Relaxed point defects in Cd4ZnO5 (R3m)

Each is one defect in a periodic cell, named by the atoms that it adds and removes. Nearby atoms may have rearranged, and its site needn't be the most stable one. Unless it was free, the lattice is the bulk crystal's, which may come from another functional.

One interstitial Si atom (Cd28O35SiZn7), relaxed in r2SCAN with the lattice free:
71
Lattice="-8.7544 -3.0516 -0.2254 7.0323 -6.1877 0.4434 -20.5403 3.7457 13.4467" pbc="T T T"
O -7.197 -6.115 2.014
O -9.402 -3.109 1.993
O -5.663 -2.848 1.963
O -3.382 0.025 2.11
O -3.662 -5.918 2.222
O -2.109 -2.342 2.234
O -0.19 -5.947 2.365
Si -10.817 -3.822 2.52
Cd -7.351 -4.039 2.674
Cd -5.479 -0.803 2.736
Cd -3.853 -3.803 2.756
Cd -5.457 -6.992 2.96
Cd -1.981 -7.039 2.994
Cd -0.242 -3.908 3.184
O -10.87 -3.743 4.15
O -14.819 -1.442 4.393
O -8.378 -1.383 4.619
O -11.782 -1.008 4.617
O -6.752 -4.447 4.835
O -3.887 -3.747 4.937
O -5.514 -1.007 4.941
Cd -10.624 -5.936 5.062
Zn -10.192 -2.126 5.145
Zn -13.232 -2.239 5.223
Zn -7.004 -2.582 5.346
Zn -7.297 0.209 5.278
Zn -8.016 -5.782 5.487
Zn -4.914 -5.271 5.587
Zn -4.495 -2.215 6.025
O -16.763 -2.493 6.825
O -9.848 -2.452 7.035
O -11.774 -5.448 7.108
O -13.307 -2.446 7.14
O -11.701 0.702 7.074
O -6.255 -2.489 7.225
O -8.135 -5.574 7.405
Cd -17.002 -0.43 7.589
Cd -9.886 -0.364 7.786
Cd -15.101 -3.478 7.931
Cd -13.432 -0.379 7.923
Cd -8.145 -3.477 8.043
Cd -11.545 -3.428 8.03
Cd -13.404 -6.614 8.273
O -18.769 -3.389 9.754
O -17.066 -0.332 9.75
O -20.533 -0.258 9.933
O -15.252 -3.384 10.072
O -13.539 -0.266 10.078
O -11.732 -3.378 10.176
O -8.227 -3.405 10.204
Cd -17.032 1.724 10.539
Cd -22.371 -1.261 10.616
Cd -17.083 -4.402 10.748
Cd -18.778 -1.38 10.651
Cd -15.351 -1.295 10.76
Cd -11.78 -1.297 10.888
Cd -13.513 -4.345 11.006
O -25.9 -1.262 12.498
O -18.859 -1.34 12.836
O -22.411 -1.173 12.807
O -20.64 1.844 12.753
O -17.158 -4.373 12.949
O -20.696 -4.309 12.859
O -15.411 -1.256 12.961
Cd -26.001 0.799 13.2
Cd -22.457 0.888 13.448
Cd -24.205 -2.245 13.452
Cd -18.903 0.741 13.483
Cd -20.688 -2.252 13.6
Cd -17.146 -2.335 13.693
Cd -13.701 -2.276 13.818
